Relaxed structures from a DFT study of a single Cu adatom on Ta(110) with Ir in a quarter of its top layer

They can include metastable forms and reference structures, such as a clean host or a free molecule. Learned potentials proposed many of the starting structures, and made any amorphous part.

A clean slab (Ir4Ta60), relaxed in r2SCAN+rVV10 with the first 32 atoms held:
64
Lattice="11.4114 0 0 -3.8038 10.7588 0 0 0 22.5" pbc="T T F"
Ta 0 0 2
Ta 2.853 0 2
Ta 5.706 0 2
Ta 8.559 0 2
Ta -0.951 2.69 2
Ta 1.902 2.69 2
Ta 4.755 2.69 2
Ta 7.608 2.69 2
Ta -1.902 5.38 2
Ta 0.951 5.379 2
Ta 3.804 5.38 2
Ta 6.657 5.379 2
Ta -2.853 8.069 2
Ta 0 8.069 2
Ta 2.853 8.069 2
Ta 5.706 8.069 2
Ta 0.951 1.345 4.329
Ta 3.804 1.345 4.329
Ta 6.657 1.345 4.329
Ta 9.51 1.345 4.329
Ta 0 4.035 4.329
Ta 2.853 4.035 4.329
Ta 5.706 4.035 4.329
Ta 8.559 4.035 4.329
Ta -0.951 6.724 4.329
Ta 1.902 6.724 4.329
Ta 4.755 6.724 4.329
Ta 7.608 6.724 4.329
Ta -1.902 9.414 4.329
Ta 0.951 9.414 4.329
Ta 3.804 9.414 4.329
Ta 6.657 9.414 4.329
Ta 4.712 2.72 6.648
Ta 10.418 2.72 6.648
Ta 0.994 5.349 6.648
Ta 6.699 5.349 6.648
Ta 2.81 8.099 6.648
Ta 8.516 8.099 6.648
Ta -0.908 10.729 6.648
Ta 4.798 10.729 6.648
Ta 0.013 0.018 6.655
Ta 5.719 0.018 6.655
Ta 1.889 2.671 6.655
Ta 7.595 2.671 6.655
Ta -1.889 5.398 6.655
Ta 3.817 5.398 6.655
Ta -0.013 8.051 6.655
Ta 5.693 8.051 6.655
Ir 0.951 1.345 8.69
Ir 6.657 1.345 8.69
Ir -0.951 6.724 8.69
Ir 4.755 6.724 8.69
Ta 2.853 4.035 8.842
Ta 8.559 4.035 8.842
Ta 0.951 9.414 8.842
Ta 6.657 9.414 8.842
Ta 3.804 1.345 8.892
Ta 9.51 1.345 8.892
Ta 0 4.035 8.892
Ta 5.706 4.035 8.892
Ta 1.902 6.724 8.892
Ta 7.608 6.724 8.892
Ta -1.902 9.414 8.892
Ta 3.804 9.414 8.892

A clean slab (Ir4Ta60), relaxed in PBEsol with the first 32 atoms held:
64
Lattice="11.3674 0 0 -3.7891 10.7173 0 0 0 22.4132" pbc="T T F"
Ta 0 0 1.992
Ta 2.842 0 1.992
Ta 5.684 0 1.992
Ta 8.526 0 1.992
Ta -0.947 2.679 1.992
Ta 1.895 2.679 1.992
Ta 4.736 2.679 1.992
Ta 7.578 2.679 1.992
Ta -1.895 5.359 1.992
Ta 0.947 5.359 1.992
Ta 3.789 5.359 1.992
Ta 6.631 5.359 1.992
Ta -2.842 8.038 1.992
Ta 0 8.038 1.992
Ta 2.842 8.038 1.992
Ta 5.684 8.038 1.992
Ta 0.947 1.34 4.313
Ta 3.789 1.34 4.313
Ta 6.631 1.34 4.313
Ta 9.473 1.34 4.313
Ta 0 4.019 4.313
Ta 2.842 4.019 4.313
Ta 5.684 4.019 4.313
Ta 8.525 4.019 4.313
Ta -0.947 6.698 4.313
Ta 1.895 6.698 4.313
Ta 4.736 6.698 4.313
Ta 7.578 6.698 4.313
Ta -1.895 9.378 4.313
Ta 0.947 9.378 4.313
Ta 3.789 9.378 4.313
Ta 6.631 9.378 4.313
Ta 0.01 0.015 6.629
Ta 5.694 0.015 6.629
Ta 1.884 2.665 6.629
Ta 4.697 2.707 6.623
Ta 7.568 2.665 6.629
Ta 10.381 2.707 6.623
Ta 0.987 5.331 6.623
Ta 6.67 5.331 6.623
Ta -1.884 5.373 6.629
Ta 3.8 5.373 6.629
Ta -0.01 8.023 6.629
Ta 5.673 8.023 6.629
Ta 2.803 8.066 6.623
Ta 8.486 8.066 6.623
Ta -0.908 10.689 6.623
Ta 4.776 10.689 6.623
Ir 0.947 1.34 8.664
Ir 6.631 1.34 8.664
Ir -0.947 6.698 8.664
Ir 4.736 6.698 8.664
Ta 3.789 1.34 8.848
Ta 9.473 1.34 8.848
Ta 0 4.019 8.848
Ta 2.842 4.019 8.81
Ta 5.684 4.019 8.848
Ta 8.525 4.019 8.81
Ta 1.895 6.698 8.848
Ta 7.578 6.698 8.848
Ta -1.895 9.378 8.848
Ta 0.947 9.378 8.81
Ta 3.789 9.378 8.848
Ta 6.631 9.378 8.81

A clean slab (Ir4Ta60), relaxed in RPBE with the first 32 atoms held:
64
Lattice="11.5673 0 0 -3.8558 10.9058 0 0 0 22.8073" pbc="T T F"
Ta 0 0 2.027
Ta 2.892 0 2.027
Ta 5.784 0 2.027
Ta 8.675 0 2.027
Ta -0.964 2.727 2.027
Ta 1.928 2.727 2.027
Ta 4.82 2.727 2.027
Ta 7.712 2.727 2.027
Ta -1.928 5.453 2.027
Ta 0.964 5.453 2.027
Ta 3.856 5.453 2.027
Ta 6.748 5.453 2.027
Ta -2.892 8.179 2.027
Ta 0 8.179 2.027
Ta 2.892 8.179 2.027
Ta 5.784 8.179 2.027
Ta 0.964 1.363 4.388
Ta 3.856 1.363 4.388
Ta 6.748 1.363 4.388
Ta 9.639 1.363 4.388
Ta 0 4.09 4.388
Ta 2.892 4.09 4.388
Ta 5.784 4.09 4.388
Ta 8.675 4.09 4.388
Ta -0.964 6.816 4.388
Ta 1.928 6.816 4.388
Ta 4.82 6.816 4.388
Ta 7.712 6.816 4.388
Ta -1.928 9.543 4.388
Ta 0.964 9.543 4.388
Ta 3.856 9.543 4.388
Ta 6.748 9.543 4.388
Ta 0.013 0.019 6.747
Ta 5.797 0.019 6.747
Ta 1.915 2.708 6.747
Ta 7.698 2.708 6.747
Ta 4.776 2.758 6.738
Ta 10.559 2.758 6.738
Ta 1.008 5.422 6.738
Ta 6.792 5.422 6.738
Ta -1.915 5.472 6.747
Ta 3.869 5.472 6.747
Ta -0.013 8.161 6.747
Ta 2.848 8.21 6.738
Ta 5.77 8.161 6.747
Ta 8.632 8.21 6.738
Ta -0.92 10.875 6.738
Ta 4.864 10.875 6.738
Ir 0.964 1.363 8.806
Ir 6.748 1.363 8.806
Ir -0.964 6.816 8.806
Ir 4.82 6.816 8.806
Ta 3.856 1.363 8.995
Ta 9.639 1.363 8.995
Ta 0 4.09 8.995
Ta 2.892 4.09 8.956
Ta 5.784 4.09 8.995
Ta 8.675 4.09 8.956
Ta 1.928 6.816 8.995
Ta 7.712 6.816 8.995
Ta -1.928 9.543 8.995
Ta 0.964 9.543 8.956
Ta 3.856 9.543 8.995
Ta 6.748 9.543 8.956
